Relaxed structures: amorphous Ge50S31Te19

A learned potential made each cell by melting and quenching, and DFT then relaxed it at 0 K.

A cell of the glass, with its volume free (Ge50S31Te19), relaxed in r2SCAN+rVV10:
100
Lattice="13.675 0 0 0 13.675 0 0 0 13.675" pbc="T T T"
Ge 3.563 9.045 0.107
Ge 5.846 4.293 0.251
Ge 6.055 8.625 0.474
Ge 0.429 10.935 0.766
Ge 2.876 11.348 0.776
Ge 9.972 1.507 0.928
Te 3.243 3.033 0.854
Ge 8.826 11.17 0.901
S 10.411 9.598 1.243
S 7.927 2.525 1.28
Ge 12.081 2.738 1.491
S 6.867 10.417 1.655
S 5.451 0.062 1.836
S 0.765 5.463 1.927
S 6.324 6.891 1.903
Te 9.948 5.733 2.126
Ge 9.211 13.152 2.288
Te 13.503 0.746 2.416
S 3.052 8.442 2.356
Ge 0.675 7.885 2.712
Ge 4.193 6.339 2.756
Ge 4.106 12.133 2.785
Ge 12.382 4.819 2.893
Ge 2.41 4.287 3.217
Ge 11.233 10.171 3.273
Ge 7.089 0.176 3.383
Te 0.056 10.847 3.387
Ge 7.581 2.67 3.571
Ge 8.796 7.891 3.554
S 5.61 3.755 3.657
S 2.866 13.569 3.964
S 10.166 12.034 4.08
Ge 5.246 10.413 4.229
Te 0.869 2.331 4.538
Ge 9.332 4.455 4.461
S 10.876 8.532 4.681
Ge 12.093 3.316 4.897
S 6.531 12.38 5.099
S 4.44 6.722 5.154
S 7.947 6.271 5.277
Ge 8.316 10.708 5.42
S 3.23 10.506 5.523
Te 0.606 7.11 5.642
Ge 5.922 4.896 5.741
Ge 2.17 12.594 5.922
Te 10.738 1.052 5.998
Ge 2.597 5.329 5.998
Ge 10.368 5.902 6.497
S 12.53 4.306 6.942
S 3.956 2.049 7.462
Ge 3.566 9.304 7.504
S 8.903 11.593 7.514
Te 6.358 9.105 7.628
Te 12.887 10.986 7.607
Ge 3.948 13.48 7.565
Ge 10.87 12.651 7.672
S 0.381 1.026 7.813
Ge 1.822 2.865 7.901
S 9.299 4.311 7.941
Ge 11.108 2.825 7.976
Ge 1.262 8.2 8
Te 9.567 8.055 8.136
Te 7.655 1.653 8.446
Te 2.569 5.957 8.832
Ge 12.164 8.495 8.785
Ge 6.156 13.257 8.938
S 6.457 5.754 9.019
Ge 6.876 10.896 9.493
S 2.841 12.982 9.54
Ge 3.197 10.782 9.635
Ge 4.964 7.26 9.802
Ge 9.563 5.807 9.936
S 10.787 13.264 9.888
Ge 0.42 0.634 10.028
Ge 5.119 4.097 9.986
Te 12.361 5.489 10.099
Ge 11.765 1.803 10.246
Ge 12.821 11.907 10.502
Te 2.312 2.397 10.95
S 5.104 10.542 11.046
S 5.771 0.426 11.113
Ge 7.708 1.736 11.073
Ge 8.69 10.046 11.088
S 1.525 10.311 11.08
Te 11.294 9.49 11.187
S 6.718 3.663 11.722
Ge 2.016 8.129 11.883
Ge 10.032 2.022 12.098
Te 4.24 5.82 12.227
Te 7.889 7.903 12.41
S 9.79 4.23 12.516
S 8.698 11.888 12.472
Ge 1.704 4.512 12.694
Ge 11.978 5.121 12.752
Ge 5.556 12.35 12.783
S 3.175 12.929 12.883
S 13.015 2.95 13.095
Ge 1.518 1.053 13.398
Te 12.57 12.731 13.396
Te 13.635 8.424 13.635

A cell of the glass, with its volume free (Ge50S31Te19), relaxed in r2SCAN+rVV10:
100
Lattice="13.7078 0 0 0 13.7078 0 0 0 13.7078" pbc="T T T"
S 11.428 3.28 0.012
S 6.485 2.839 0.212
Ge 3.066 1.143 0.49
Ge 10.525 8.701 0.552
S 2.995 11.198 0.815
Ge 5.827 12.261 0.814
Ge 5.495 7.263 0.97
S 2.586 5.304 1.091
S 12.677 8.478 1.206
Ge 13.433 3.068 1.465
Ge 9.007 4.772 1.497
Ge 2.011 9.17 1.536
Ge 13.226 12.756 1.49
Ge 4.826 2.356 1.659
Ge 12.786 5.845 1.652
Ge 2.005 12.957 1.753
Ge 8.246 1.356 2.126
S 7.4 6.542 2.222
S 12.548 1.071 2.331
Ge 9.178 7.93 2.546
Ge 3.685 4.278 2.72
S 10.499 6.095 2.975
Te 4.2 8.296 3.018
Te 5.823 0.405 3.094
Te 10.853 11.178 3.229
S 8.016 3.48 3.355
S 0.464 6.258 3.449
Ge 12.733 9.257 3.418
S 1.022 10.219 3.45
Te 1.751 2.878 3.73
S 9.346 0.458 4.25
Te 6.952 10.926 4.271
Ge 9.136 9.528 4.449
Te 11.869 3.443 4.612
Te 2.126 13.182 4.555
Ge 4.418 5.264 4.913
Ge 12.841 7.236 4.985
Ge 9.359 2.654 5.052
Ge 11.694 12.71 5.446
Te 6.618 6.524 5.714
Ge 5.261 9.255 5.817
Ge 7.812 13.212 5.92
Te 5.206 2.894 6.015
Ge 3.245 11.194 6.004
Ge 13.036 1.59 6.136
Ge 2.607 1.705 6.055
Ge 11.097 5.673 6.248
Te 1.54 7.839 6.202
Ge 2.423 5.345 6.501
S 12.639 10.71 6.519
Te 9.52 8.298 6.65
S 9.83 12.36 6.847
S 4.487 12.804 7.119
Ge 0.633 3.627 7.254
Ge 1.021 11.105 7.44
Ge 8.502 2.473 7.502
S 6.565 9.99 7.903
S 12.805 5.361 8.01
Te 11.12 1.739 8.079
Ge 10.72 10.457 8.106
Ge 4.983 4.088 8.425
Ge 6.702 5.917 8.431
Te 9.143 4.909 8.473
S 3.4 5.714 8.512
Ge 1.306 8.944 8.613
Te 1.227 13.247 8.813
S 3.487 9.33 8.863
Ge 5.436 11.836 8.938
S 7.308 13.005 9.372
Ge 6.424 8.256 9.461
S 0.777 2.958 9.553
Ge 12.261 3.797 9.718
Ge 7.065 1.535 10.024
Te 4.363 2.144 9.97
S 11.754 8.478 10.042
Ge 12.688 0.231 10.099
S 8.563 8.622 10.15
S 11.237 12.097 10.236
Ge 3.581 11.084 10.513
Ge 0.212 8.07 10.668
S 9.768 1.627 11.405
Ge 2.021 4.153 11.362
Ge 4.937 9.108 11.383
Ge 11.936 10.295 11.363
Te 7.011 5.324 11.54
Ge 10.261 3.842 11.621
S 0.356 9.993 11.948
Te 13.635 5.854 12.007
Ge 8.274 7.46 12.027
S 3.382 7.76 12.278
Ge 6.618 0.981 12.488
Te 13.636 0.122 12.677
S 4.536 13.605 12.872
Ge 4.265 5.641 12.951
S 10.235 6.885 12.963
S 10.402 10.551 13.002
Ge 1.215 2.45 13.192
Ge 10.848 1.007 13.473
Te 6.82 9.251 13.455
S 7.802 13.067 13.502

A cell of the glass, with its volume free (Ge50S31Te19), relaxed in r2SCAN+rVV10:
100
Lattice="13.7608 0 0 0 13.7608 0 0 0 13.7608" pbc="T T T"
Ge 3.688 1.718 0.305
Te 13.025 1.002 0.54
S 1.022 9.231 0.528
Ge 7.392 11.829 0.487
Te 9.48 7.966 0.742
S 6.779 5.385 0.835
Te 5.815 9.61 0.83
S 5.935 13.649 0.853
Ge 10.475 0.618 0.994
Ge 4.132 12.294 1.476
Ge 6.861 3.074 1.569
Te 3.777 6.695 1.608
Ge 13.003 10.138 1.624
S 2.4 0.299 1.692
Te 9.772 3.063 1.992
S 4.256 3.203 2.029
Ge 2.22 4.423 2.103
Ge 1.894 8.353 2.365
Ge 10.732 6.239 2.477
S 13.396 12.079 2.605
Ge 7.464 11.952 2.954
Ge 13.133 2.383 3.101
Ge 12.212 8.223 3.081
Ge 4.839 9.849 3.337
Ge 10.487 13.202 3.287
S 0.413 7.136 3.472
S 2.6 10.117 3.521
Ge 7.059 4.735 3.641
Ge 1.79 1.329 3.714
S 8.448 10.098 3.833
S 5.289 12.032 3.834
S 8.331 0.057 3.903
Ge 4.869 6.083 4.046
S 12.016 0.711 4.491
Ge 4.03 2.226 4.626
Te 8.925 6.471 4.632
Ge 10.156 11.164 4.796
Te 2.748 4.677 4.985
Ge 13.23 12.333 4.963
S 1.675 13.192 5.008
Te 5.451 8.323 5.32
Ge 12.262 3.835 5.525
Te 11.657 9.171 5.452
Te 7.203 2.931 5.722
Ge 9.65 4.239 5.983
S 12.482 6.04 6.065
S 1.709 8.25 6.768
Ge 9.224 11.737 7.046
S 3.592 1.367 7.055
S 6.96 11.412 7.093
Ge 6.641 0.139 7.248
Ge 1.567 0.19 7.385
S 9.184 0.234 7.356
S 6.18 5.963 7.64
Ge 0.561 10.017 7.641
Te 13.097 2.621 7.738
S 8.516 8.504 7.754
Ge 3.371 3.542 7.972
Ge 5.968 3.722 8.03
Ge 2.888 6.909 8.139
Ge 11.862 6.137 8.209
Ge 6.354 9.353 8.177
S 9.688 5.072 8.281
Te 2.879 11.527 8.343
Ge 8.006 6.586 8.744
Te 12.295 12.519 8.882
Ge 11.568 8.507 9.048
Ge 10.387 10.724 8.987
Ge 10.456 0.802 9.388
Ge 7.836 2.673 9.474
S 6.61 0.535 9.615
S 1.277 5.545 9.576
Ge 12.978 4.437 9.694
S 13.652 9.07 9.818
S 1.557 0.932 10.226
Ge 3.183 2.549 10.467
Te 3.305 8.314 10.624
Ge 2.408 12.645 10.659
S 10.404 7.951 11.005
Ge 7.185 6.96 11.111
Te 6.745 9.581 11.058
S 9.521 13.147 11.13
Ge 0.814 7.213 11.174
Ge 5.035 1 11.253
Te 4.763 5.984 11.329
Ge 9.422 10.343 11.337
S 7.003 3.746 11.369
S 10.34 2.663 11.849
S 4.317 12.698 11.808
Ge 12.882 12.883 11.831
S 1.035 11.609 12.036
Ge 13.226 2.863 12.183
Ge 9.014 0.922 12.68
Te 2.13 3.737 12.731
Ge 6.645 1.986 12.902
Ge 11.851 8.095 12.898
Ge 8.369 5.977 13.148
Ge 10.176 4.249 13.419
Te 11.491 11.015 13.416
Te 12.583 5.193 13.492

A cell of the glass, with its volume free (Ge50S31Te19), relaxed in r2SCAN+rVV10:
100
Lattice="13.81 0 0 0 13.81 0 0 0 13.81" pbc="T T T"
S 11.645 9.328 0.23
Ge 3.41 13.788 0.341
Ge 12.127 4.261 0.411
Te 5.982 10.733 0.368
Te 1.497 10.759 0.387
Ge 9.153 9.302 0.538
S 7.281 4.289 0.573
S 10.627 5.991 0.68
Ge 7.315 13.278 0.846
S 0.3 6.716 1.15
S 4.73 6.958 1.214
Te 13.133 0.758 1.344
Te 3.865 2.293 1.504
Te 9.623 11.862 1.526
Ge 3.933 11.899 1.94
Ge 0.06 8.86 2.023
S 8.971 1.414 2.1
Ge 8.403 3.577 2.438
S 8.491 7.961 2.38
Ge 0.302 12.265 2.465
S 12.312 3.738 2.563
Ge 10.424 5.081 3.11
Ge 1.174 1.815 3.176
Ge 3.63 7.008 3.156
Te 5.999 13.304 3.293
S 2.025 13.338 3.484
S 2.749 4.993 3.564
S 1.977 8.499 3.593
S 6.634 3.777 3.919
Ge 11.976 11.442 3.912
Te 12.119 7.948 4.177
S 11.596 13.799 4.223
Ge 9.497 8.207 4.346
Ge 9.204 0.667 4.363
Ge 5.154 1.915 4.5
S 4.804 10.096 4.504
Ge 5.166 7.869 4.93
Ge 13.331 1.288 5.121
S 9.898 2.92 5.108
Ge 2.414 10.534 5.385
Te 8.905 10.58 5.383
Ge 1.887 5.379 5.625
S 8.869 6.501 5.683
Ge 6.208 11.578 5.67
Ge 13.386 6.452 6.098
Ge 7.783 3.8 6.202
Te 13.249 11.088 6.255
S 6.564 1.715 6.431
Ge 11.778 2.773 6.428
S 2.007 3.272 6.39
Ge 3.614 6.927 6.6
Ge 7.069 7.567 6.594
Ge 0.444 13.424 6.781
Te 3.087 13.068 6.929
S 12.07 4.9 7.124
Te 9.675 13.309 7.519
Te 2.448 8.95 7.693
Te 5.617 5.722 7.826
Ge 13.433 8.232 7.931
Ge 7.06 13.718 7.869
Ge 7.99 9.596 7.972
S 5.681 10.427 7.953
Ge 10.655 1.734 8.382
Ge 0.722 3.408 8.38
S 9.014 3.22 8.769
Te 10.817 8.379 9.12
Ge 4.88 12.279 9.232
Ge 0.089 13.752 9.223
S 1.991 5.142 9.415
Ge 7.463 1.705 9.52
Ge 11.195 11.14 9.5
Te 2.286 1.381 9.648
Ge 0.329 6.628 9.738
S 5.492 2.779 9.771
Ge 4.857 8.773 9.793
Te 0.212 11.266 10.218
Te 12.07 1.233 10.562
S 12.476 5.286 10.736
S 7.095 9.179 10.858
S 3.927 10.699 10.89
Te 8.636 5.953 11.135
S 0.991 8.016 11.442
S 10.043 11.514 11.511
S 4.937 6.593 11.561
Ge 11.065 7.31 11.594
Ge 6.182 11.331 11.55
Ge 5.437 2.07 11.904
Ge 1.538 2.546 11.947
S 4.472 0.004 12.133
Te 7.937 1.338 12.065
Ge 0.043 4.513 12.407
Ge 6.85 7.612 12.632
Ge 13.734 12.206 12.646
Ge 3.695 3.449 13.021
Ge 1.348 6.498 13.028
S 10.598 2.947 13.161
Ge 1.123 0.499 13.28
Ge 9.16 4.653 13.286
Ge 3.722 5.945 13.294
Ge 11.365 11.426 13.297

A cell of the glass, with its volume free (Ge50S31Te19), relaxed in r2SCAN+rVV10:
100
Lattice="13.7781 0 0 0 13.7781 0 0 0 13.7781" pbc="T T T"
S 1.83 9.697 0.116
Ge 8.329 1.767 0.151
Ge 0.101 11.335 0.221
Ge 12.363 7.32 0.368
Te 3.093 13.673 0.63
Ge 5.765 4.385 0.698
Ge 4.494 7.992 0.744
Ge 9.95 9.791 0.739
Ge 5.651 12.913 0.846
Ge 5.819 10.248 0.877
Ge 3.089 2.663 1.386
S 6.145 6.511 1.379
Te 9.481 12.288 1.543
Ge 2.238 8.125 1.902
Te 12.961 0.624 1.959
Ge 6.772 1.105 2.047
S 13.063 10.648 2.339
Ge 13.237 3.316 2.404
S 5.334 2.942 2.472
Ge 9.602 8.322 2.752
Te 11.998 7.145 3
S 6.707 9.787 2.97
S 8.953 4.525 3.08
Te 3.01 10.419 3.199
Ge 11.765 12.293 3.338
Ge 8.314 11.204 3.646
Ge 11.158 4.547 3.66
Ge 8.204 6.506 3.899
S 7.916 1.076 3.964
Ge 1.475 0.113 4.242
S 3.951 6.438 4.351
S 9.9 9.836 4.415
Te 1.085 2.841 4.599
Te 4.151 0.464 4.972
Ge 1.001 10.054 5.129
Ge 6.006 6.621 5.236
S 0.965 7.554 5.27
Ge 4.593 10.21 5.268
Ge 7.888 13 5.254
Te 10.93 1.66 5.571
Ge 5.606 12.348 5.937
S 9.241 6.853 6.007
Ge 10.702 5.134 6.082
S 5.999 8.724 6.186
Ge 2.848 6.667 6.368
Ge 10.135 13.002 6.51
S 7.627 3.247 6.607
S 4.458 3.748 6.578
Te 0.183 13.17 6.612
S 2.785 10.264 6.757
Ge 13.368 2.072 6.876
S 12.114 9.361 6.969
Ge 13.412 7.572 7.123
Ge 6.309 5.009 7.258
Ge 9.766 3.243 7.41
Ge 2.333 4.386 7.409
S 12.48 5.589 7.404
Ge 5.107 1.672 7.638
S 8.991 10.443 7.824
Ge 3.585 8.431 8.088
Ge 9.451 8.204 8.323
Ge 2.295 12.988 8.445
Te 5.369 12.152 8.542
S 9.165 0.016 8.609
S 2.821 1.514 8.583
Ge 12.958 10.176 9.032
Ge 11.293 12.784 9.129
Te 6.859 7.984 9.29
Te 1.043 8.052 9.257
Ge 7.364 10.62 9.363
S 12.204 1.264 9.549
Ge 9.867 2.024 9.731
Ge 5.849 4.79 9.751
Te 3.226 5.123 9.917
S 5.954 2.515 9.955
S 9.099 5.284 10.231
S 12.555 4.92 10.59
Ge 3.659 2.331 10.723
Te 11.053 8.809 10.766
Te 0.945 12.605 10.904
Ge 10.837 6.198 11.246
Ge 7.252 6.211 11.405
Ge 7.998 11.626 11.623
Ge 13.14 0.858 11.688
Ge 2.938 9.498 11.69
Te 10.593 12.188 11.692
Ge 3.624 13.272 11.69
S 4.615 11.134 11.902
S 0.91 2.513 12.023
S 4.264 7.673 12.329
Te 6.671 0.253 12.401
Ge 13.188 4.074 12.559
Te 7.812 9.283 13.047
Ge 12.076 9.642 13.19
S 7.635 3.902 13.391
S 3.851 4.033 13.411
S 10.464 6.268 13.455
Ge 11.3 0.963 13.573
S 11.413 3.281 13.647
Te 0.759 5.925 13.754

A cell of the glass, with its volume free (Ge50S31Te19), relaxed in r2SCAN+rVV10:
100
Lattice="13.8159 0 0 0 13.8159 0 0 0 13.8159" pbc="T T T"
Ge 0.306 2.444 0.077
S 6.18 13.458 0.187
Ge 7.616 1.357 0.335
Ge 10.649 13.247 0.308
Ge 2.896 7.371 0.529
Ge 6.428 9 0.501
Te 0.188 10.151 0.647
Ge 2.894 13.26 0.577
Te 5.846 3.384 0.785
Ge 7.978 10.97 0.927
Ge 9.894 4.967 1.244
S 12.785 13.565 1.203
S 12.811 6.979 1.252
S 6.964 6.974 1.387
S 11.467 3.189 1.524
Ge 1.021 6.116 1.635
Te 4.071 9.442 1.591
Te 10.192 9.757 1.806
Ge 4.872 0.285 2.052
S 1.408 2.311 2.236
Ge 7.921 3.751 2.429
S 8.244 1.445 2.542
Ge 0.851 4.219 3.191
Te 2.014 12.243 3.343
Ge 7.468 11.819 3.355
Ge 12.254 3.703 3.548
S 5.212 12.277 3.481
S 1.115 7.752 3.796
Ge 13.099 12.375 3.818
Ge 10.216 12.406 3.855
S 6.734 4.718 4.053
S 7.143 9.646 4.087
Ge 12.672 8.463 4.205
Ge 9.229 8.789 4.386
Te 10.532 5.329 4.696
S 2.247 4.396 4.932
Ge 2.222 0.598 5.006
Ge 3.467 9.509 5.19
Ge 12.154 1.912 5.273
S 13.502 10.472 5.346
S 4.226 7.344 5.413
S 13.643 0.217 5.537
Ge 2.135 6.573 5.46
Te 9.825 0.748 5.634
S 9.954 10.8 5.638
Ge 7.809 3.868 5.927
Te 5.627 2.139 6.238
Ge 12.421 7.849 6.752
Ge 5.005 11.087 6.809
Ge 11.838 10.317 6.91
S 12.746 3.15 7.07
Ge 10.993 4.56 7.188
S 6.773 12.608 7.22
Te 2.784 12.678 7.22
Te 7.084 6.191 7.348
S 1.976 9.384 7.385
Ge 4.447 4.275 7.51
Ge 0.911 7.347 7.468
Te 2.205 2.541 8.028
S 12.068 12.114 8.221
S 11.39 6.473 8.259
Ge 10.376 13.682 8.293
Ge 6.316 1.031 8.585
Te 8.847 9.384 8.622
Ge 8.459 12 8.736
Ge 3.802 0.635 8.871
S 5.24 10.142 8.879
Te 9.543 3.233 8.97
Ge 3.323 9.106 9.193
Ge 7.542 4.853 9.481
Ge 1.509 6.105 9.556
S 3.623 6.947 9.638
Te 5.332 3.601 10.076
S 0.331 11.108 10.363
Ge 12.1 0.839 10.457
Ge 1.844 3.687 10.489
Te 13.007 3.371 10.663
S 7.757 12.589 10.902
Ge 2.622 0.086 10.954
Te 13.512 7.456 11.138
Ge 8.409 9.063 11.131
Ge 2.253 10.228 11.102
Ge 0.272 13.192 11.261
Te 5.938 8.555 11.749
Ge 8.061 5.688 11.783
Ge 8.738 1.919 11.915
S 9.578 7.355 11.998
Te 4 11.902 12.043
Ge 8.766 11.165 12.32
S 11.038 11.586 12.365
S 10.897 1.189 12.53
Ge 1.48 8.59 12.724
S 9.412 4.111 12.77
Te 2.955 1.818 12.886
S 4.014 5.952 13.013
Ge 12.51 5.567 13.08
Ge 11.636 9.388 13.291
S 0.877 4.741 13.472
Ge 6.223 5.752 13.478
Ge 0.555 12.675 13.672
